Relaxed surfaces of MoWO6 (Pmn21)

Miller indices refer to the conventional cell with roughly a = 3.7 Å, b = 13.8 Å, c = 3.9 Å. A slab's termination, or an adsorbate's site, needn't be the most stable one. Unless it was free, the lattice is the bulk crystal's, which may come from another functional.

A (010) slab (2 Mo, 12 O and 2 W atoms), relaxed in r2SCAN+rVV10:
16
Lattice="3.7028 0 0 0 3.8339 0 0 0 27.9549" pbc="T T F"
O 0 2.03 7.352
W 0 2.116 9.031
O 0 0.074 9.288
O 1.851 1.919 9.559
O 0 1.931 11.439
O 1.851 3.771 11.712
Mo 1.851 1.672 11.966
O 1.851 1.803 13.629
O 0 3.72 14.326
Mo 0 3.589 15.989
O 0 1.854 16.243
O 1.851 0.014 16.516
O 0 0.002 18.396
O 1.851 1.991 18.667
W 1.851 0.199 18.924
O 1.851 0.113 20.603

A (010) slab (2 Mo, 12 O and 2 W atoms), relaxed in r2SCAN+rVV10:
16
Lattice="3.7028 0 0 0 3.8339 0 0 0 27.9075" pbc="T T F"
O 0 3.72 7.355
Mo 0 3.591 9.014
O 0 1.852 9.266
O 1.851 0.013 9.546
O 0 0.001 11.423
O 1.851 1.99 11.688
W 1.851 0.203 11.948
O 1.851 0.113 13.629
O 0 2.029 14.278
W 0 2.12 15.959
O 0 0.073 16.22
O 1.851 1.918 16.485
O 0 1.93 18.361
O 1.851 3.769 18.641
Mo 1.851 1.674 18.893
O 1.851 1.803 20.553

A (010) slab (4 Mo, 24 O and 4 W atoms), relaxed in r2SCAN+rVV10 with the first 18 atoms held:
32
Lattice="3.7028 0 0 0 3.8339 0 0 0 41.7583" pbc="T T F"
O 1.851 0.112 13.636
O 0 2.029 14.272
W 0 2.121 15.953
O 0 0.074 16.21
O 1.851 1.919 16.48
O 0 1.93 18.346
O 1.851 3.769 18.626
Mo 1.851 1.67 18.875
O 1.851 1.805 20.537
O 0 3.722 21.221
Mo 0 3.587 22.883
O 0 1.852 23.133
O 1.851 0.013 23.413
O 0 0.002 25.279
O 1.851 1.991 25.548
W 1.851 0.204 25.805
O 1.851 0.112 27.487
O 0 2.029 28.122
O 0 3.72 7.361
Mo 0 3.591 9.021
O 0 1.852 9.273
O 1.851 0.013 9.553
O 0 0.001 11.429
O 1.851 1.989 11.694
W 1.851 0.202 11.954
W 0 2.119 29.804
O 0 0.072 30.064
O 1.851 1.918 30.33
O 0 1.93 32.205
O 1.851 3.768 32.486
Mo 1.851 1.674 32.737
O 1.851 1.803 34.397
